Relaxed structures: Im-3m Li(110) on P-3m1 Ni2In3(0001)

8 cells of Li(110) on 4 of Ni2In3(0001), with [3-31] along [1-100]; the film is strained by +1.3% and −4.0% in the plane and +0.8% along its normal. The learned potential PET-MAD placed the film on the substrate, for up to three pairs of terminations. DFT then relaxed up to 6 Å on each side of the interface, with the rest of the substrate held and the rest of the film rigid, and the same atoms of each slab alone.

The interface (In36Li40Ni24), relaxed in r2SCAN+rVV10:
100
Lattice="0 7.5813 0 -8.7541 0 0 0 0 40.32" pbc="T T F"
In -8.747 2.527 7.418
In -4.37 2.527 7.418
In -6.559 6.318 7.418
In -2.182 6.318 7.418
Ni -6.562 1.262 8.501
Ni -2.185 1.262 8.501
Ni -8.75 5.053 8.501
Ni -4.373 5.053 8.501
In -6.564 3.789 9.213
In -2.187 3.789 9.213
In -8.753 7.579 9.213
In -4.376 7.579 9.213
Ni -4.377 2.526 10.072
Ni 0 2.526 10.072
Ni -6.565 6.316 10.072
Ni -2.188 6.316 10.072
In -6.565 1.263 11.113
In -2.188 1.263 11.113
In -4.377 5.054 11.113
In 0 5.054 11.113
In -4.377 2.527 12.664
In 0 2.527 12.664
In -6.566 6.318 12.664
In -2.189 6.318 12.664
Ni -6.566 1.264 13.781
Ni -2.189 1.264 13.781
Ni -4.377 5.054 13.781
Ni 0 5.054 13.781
In -4.377 0 14.525
In 0 0 14.525
In -6.566 3.791 14.525
In -2.189 3.791 14.525
Ni -4.377 2.527 15.27
Ni 0 2.527 15.27
Ni -6.566 6.318 15.27
Ni -2.189 6.318 15.27
In -6.566 1.264 16.388
In -2.189 1.264 16.388
In -4.377 5.054 16.388
In 0 5.054 16.388
In -4.375 2.528 17.929
In 0 2.513 17.938
In -6.582 6.327 17.94
In -2.169 6.325 17.943
Ni -6.574 1.254 19.045
Ni -2.175 1.256 19.033
Ni -8.751 5.069 19.035
Ni -4.376 5.053 19.016
In -4.374 0 19.763
In -6.569 3.789 19.78
In -2.183 3.795 19.791
In -8.751 0.01 19.916
Ni -4.385 2.518 20.527
Ni -8.751 2.562 20.549
Ni -6.532 6.309 20.556
Ni -2.209 6.322 20.569
In -4.364 5 21.649
In -6.557 1.28 21.712
In -2.208 1.314 21.685
In -8.747 5.086 21.693
Li -4.387 7.475 22.69
Li -6.607 3.841 22.802
Li -2.095 3.941 22.877
Li -0.029 2.036 23.17
Li -4.314 2.463 23.265
Li -7.052 6.593 23.269
Li -1.722 6.678 23.318
Li -4.454 5.202 24.319
Li -6.633 1.377 24.986
Li -8.297 4.343 25.27
Li -1.941 2.269 25.44
Li -3.81 0.24 25.764
Li -0.289 7.386 25.848
Li -2.401 5.174 26.015
Li -4.898 3.27 26.106
Li -6.163 6.147 26.126
Li -2.116 0.032 28.269
Li -5.399 0.98 28.269
Li -8.682 1.928 28.269
Li -3.211 2.875 28.269
Li -6.494 3.823 28.269
Li -1.022 4.771 28.269
Li -4.305 5.718 28.269
Li -7.588 6.666 28.269
Li -3.761 0.498 30.698
Li -7.044 1.446 30.698
Li -1.573 2.393 30.698
Li -4.856 3.341 30.698
Li -8.138 4.289 30.698
Li -2.667 5.237 30.698
Li -5.95 6.184 30.698
Li -0.478 7.132 30.698
Li -2.122 0.036 33.073
Li -5.405 0.983 33.073
Li -8.688 1.931 33.073
Li -3.216 2.879 33.073
Li -6.499 3.826 33.073
Li -1.028 4.774 33.073
Li -4.311 5.722 33.073
Li -7.593 6.669 33.073

The strained slab of Im-3m Li(110) alone (Li40), relaxed in r2SCAN+rVV10:
40
Lattice="0 7.5813 0 -8.7541 0 0 0 0 23.04" pbc="T T F"
Li -2.099 0.048 6.72
Li -5.382 0.996 6.72
Li -8.665 1.943 6.72
Li -3.194 2.891 6.72
Li -6.476 3.839 6.72
Li -1.005 4.786 6.72
Li -4.288 5.734 6.72
Li -7.571 6.682 6.72
Li -3.737 0.513 9.092
Li -7.02 1.461 9.092
Li -1.549 2.409 9.092
Li -4.832 3.356 9.092
Li -8.114 4.304 9.092
Li -2.643 5.252 9.092
Li -5.926 6.199 9.092
Li -0.455 7.147 9.092
Li -2.094 0.044 11.517
Li -5.377 0.991 11.517
Li -8.659 1.939 11.517
Li -3.188 2.887 11.517
Li -6.471 3.834 11.517
Li -0.999 4.782 11.517
Li -4.282 5.73 11.517
Li -7.565 6.677 11.517
Li -3.739 0.51 13.946
Li -7.021 1.457 13.946
Li -1.55 2.405 13.946
Li -4.833 3.353 13.946
Li -8.116 4.3 13.946
Li -2.644 5.248 13.946
Li -5.927 6.196 13.946
Li -0.456 7.143 13.946
Li -2.099 0.047 16.32
Li -5.382 0.995 16.32
Li -8.665 1.943 16.32
Li -3.194 2.89 16.32
Li -6.476 3.838 16.32
Li -1.005 4.786 16.32
Li -4.288 5.733 16.32
Li -7.571 6.681 16.32
